Relaxed point defects in Al2CTe (I-42d)

Each is one defect in a periodic cell, named by the atoms that it adds and removes. Nearby atoms may have rearranged, and its site needn't be the most stable one. Unless it was free, the lattice is the bulk crystal's, which may come from another functional.

One interstitial Co atom (Al24C12CoTe12, charge -1), loosely relaxed in r2SCAN:
49
Lattice="2.7266 -8.1799 -5.0212 2.7266 8.1799 -5.0212 8.1799 -2.7266 5.0212" pbc="T T T"
C 5.515 -2.674 -7.54
Al 4.183 -3.409 -6.266
Al 6.856 -1.952 -6.251
Al 4.126 2.029 -6.313
C 2.79 2.789 -5.064
Te 5.514 -5.44 -5.026
C 2.796 -2.719 -5.03
C 8.218 -2.693 -4.999
Te 5.477 0.059 -5.022
Al 3.455 -6.767 -3.835
Al 7.504 -4.082 -3.755
Al 12.938 -4.065 -3.799
Al 3.508 -1.337 -3.777
Al 2.098 1.405 -3.806
Al 7.483 1.458 -3.756
Al 3.498 4.129 -3.774
Al 8.939 -1.325 -3.73
C 2.743 -5.415 -2.557
Te 5.401 -8.098 -2.482
C 8.23 -5.469 -2.515
Te 5.511 -2.696 -2.531
Te 10.974 -2.715 -2.545
C 2.782 0.027 -2.528
C 8.204 0.072 -2.515
Te 5.48 2.779 -2.502
Al 9.619 -4.769 -1.28
Al 4.124 -4.678 -1.32
Al 1.356 -0.679 -1.335
Al 4.157 0.726 -1.266
Al 9.586 0.805 -1.275
Al 6.86 -6.137 -1.239
Al 6.856 -0.694 -1.235
Al 6.865 4.778 -1.235
Te 2.675 -2.717 -0.099
Te 8.401 -2.67 -0.148
Te 8.199 -8.156 -0.03
C 5.471 -5.38 -0.038
C 5.448 -0.007 0.007
Te 8.197 2.727 0.003
Al 6.157 -3.909 1.143
Al 10.173 -6.776 1.233
Co 6.663 -1.459 1.219
Al 4.444 -1.33 1.246
Al 6.214 1.28 1.309
Te 8.161 -5.353 2.421
C 5.38 -2.664 2.495
Te 8.338 0.011 2.546
Al 6.833 -1.975 3.688
C 8.196 -2.705 4.971

One interstitial Co atom (Al24C12CoTe12, atomic moments summing to 1.1 μB), loosely relaxed in r2SCAN:
49
Lattice="2.7266 -8.1799 -5.0212 2.7266 8.1799 -5.0212 8.1799 -2.7266 5.0212" pbc="T T T"
C 5.509 -2.687 -7.537
Te 8.128 0.074 -7.488
Al 4.179 -3.412 -6.261
Al 6.85 -1.962 -6.254
Al 4.126 2.034 -6.309
C 2.786 2.786 -5.06
Te 5.504 -5.44 -5.026
C 2.784 -2.71 -5.038
C 8.223 -2.696 -5.016
Te 5.479 0.058 -5.036
Al 3.467 -6.764 -3.808
Al 7.502 -4.078 -3.774
Al 12.943 -4.061 -3.78
Al 3.51 -1.334 -3.785
Al 2.101 1.398 -3.812
Al 7.477 1.436 -3.77
Al 3.492 4.122 -3.77
Al 8.942 -1.328 -3.75
C 8.225 -5.461 -2.528
C 2.746 -5.407 -2.549
Te 5.516 -2.703 -2.533
Te 10.971 -2.71 -2.541
C 2.783 0.024 -2.531
C 8.208 0.06 -2.524
Te 5.49 2.776 -2.508
Al 6.854 -6.13 -1.256
Al 9.624 -4.762 -1.308
Al 4.121 -4.676 -1.312
Al 1.36 -0.67 -1.32
Al 6.847 -0.691 -1.273
Al 4.153 0.732 -1.275
Al 9.586 0.797 -1.278
Al 6.871 4.765 -1.247
Te 8.392 -2.668 -0.156
Te 2.671 -2.716 -0.086
Te 8.199 -8.121 -0.013
C 5.465 -5.396 -0.042
C 0.022 0.031 -0.023
C 5.464 -0.01 0.003
Te 8.205 2.742 -0.003
Al 10.179 -6.76 1.246
Al 6.162 -3.964 1.152
Co 6.65 -1.502 1.22
Al 4.429 -1.31 1.224
Al 6.215 1.316 1.281
Te 8.165 -5.351 2.437
C 5.442 -2.66 2.497
Te 8.319 -0.004 2.539
Al 6.804 -1.937 3.801

One interstitial Co atom (Al24C12CoTe12, charge +2, atomic moments summing to 2.5 μB), loosely relaxed in r2SCAN:
49
Lattice="2.7266 -8.1799 -5.0212 2.7266 8.1799 -5.0212 8.1799 -2.7266 5.0212" pbc="T T T"
C 5.453 -2.809 -7.627
Al 6.792 -1.984 -6.309
Al 4.098 2.004 -6.294
Al 4.111 -3.48 -6.192
C 8.163 -2.728 -5.063
Te 5.468 -5.457 -5.017
C 2.727 -2.717 -5.02
Te 5.437 0.013 -5.035
C 2.738 2.798 -4.966
Al 3.463 -6.807 -3.782
Al 8.854 -6.803 -3.775
Al 7.442 -4.075 -3.778
Al 12.914 -4.049 -3.797
Al 3.479 -1.37 -3.765
Al 8.926 -1.375 -3.812
Al 7.503 1.337 -3.832
Al 3.897 4.096 -3.796
C 8.2 -0.021 -2.554
Te 5.444 -8.202 -2.545
C 2.73 -5.448 -2.526
C 8.178 -5.434 -2.524
Te 5.484 -2.719 -2.539
Te 10.912 -2.734 -2.518
C 2.739 -0.008 -2.513
Te 5.573 2.651 -2.473
Al 9.581 0.746 -1.375
Al 6.832 -6.193 -1.282
Al 4.137 -4.734 -1.314
Al 9.546 -4.714 -1.261
Al 1.352 -0.724 -1.287
Al 6.837 -0.735 -1.276
Al 4.083 0.718 -1.251
Al 6.767 4.806 -1.332
Te 2.844 -2.664 -0.106
Te 8.115 2.74 -0.059
Te 8.19 -8.182 -0.026
C 5.478 -5.458 -0.04
Te 8.205 -2.698 -0.005
C 5.468 0.006 -0.022
Al 10.176 -6.816 1.243
Al 6.195 -4.093 1.215
Al 4.752 -1.341 1.245
Al 10.187 -1.401 1.263
Co 9.771 1.345 1.251
Te 8.189 -5.446 2.471
C 5.458 -2.735 2.48
Te 8.088 -0.005 2.555
Al 6.761 -2.063 3.803
C 8.19 -2.72 4.994

One interstitial Co atom (Al24C12CoTe12, charge +4, atomic moments summing to 2.6 μB), loosely relaxed in r2SCAN:
49
Lattice="2.7266 -8.1799 -5.0212 2.7266 8.1799 -5.0212 8.1799 -2.7266 5.0212" pbc="T T T"
C 5.434 -2.844 -7.625
Te 8.168 -0.02 -7.558
Al 6.79 -1.969 -6.305
Al 4.105 1.982 -6.301
Al 4.106 -3.486 -6.163
C 8.158 -2.727 -5.071
Te 5.455 -5.464 -5.016
Te 5.427 0.015 -5.046
C 2.712 2.839 -4.939
Al 7.505 1.346 -3.851
Al 3.458 -6.813 -3.767
Al 8.826 -6.802 -3.783
Al 7.438 -4.069 -3.79
Al 12.913 -4.062 -3.805
Al 3.482 -1.373 -3.758
Al 8.919 -1.377 -3.822
Al 3.94 4.094 -3.794
C 8.202 -0.005 -2.57
C 2.727 -5.44 -2.515
C 8.182 -5.419 -2.529
Te 5.488 -2.719 -2.533
Te 10.893 -2.742 -2.512
C 2.742 -0.005 -2.502
Te 5.58 2.646 -2.457
Al 9.577 0.753 -1.397
Al 6.758 4.812 -1.353
Al 6.831 -6.193 -1.288
Al 4.146 -4.73 -1.323
Al 9.547 -4.722 -1.264
Al 1.356 -0.731 -1.278
Al 6.833 -0.729 -1.294
Al 4.087 0.716 -1.249
Te 8.213 -8.17 -0.052
Te 2.847 -2.66 -0.116
C 5.478 -5.448 -0.048
C 10.887 -5.441 0.013
Te 8.212 -2.66 -0.007
C 5.468 0.007 -0.024
Te 8.138 2.731 -0.024
Al 10.175 -6.825 1.248
Al 6.194 -4.093 1.206
Al 4.756 -1.347 1.234
Al 10.202 -1.418 1.27
Co 9.809 1.328 1.272
Te 8.177 -5.438 2.483
C 5.466 -2.733 2.474
Te 8.076 -0.002 2.548
Al 6.763 -2.093 3.803
C 8.184 -2.725 5.009
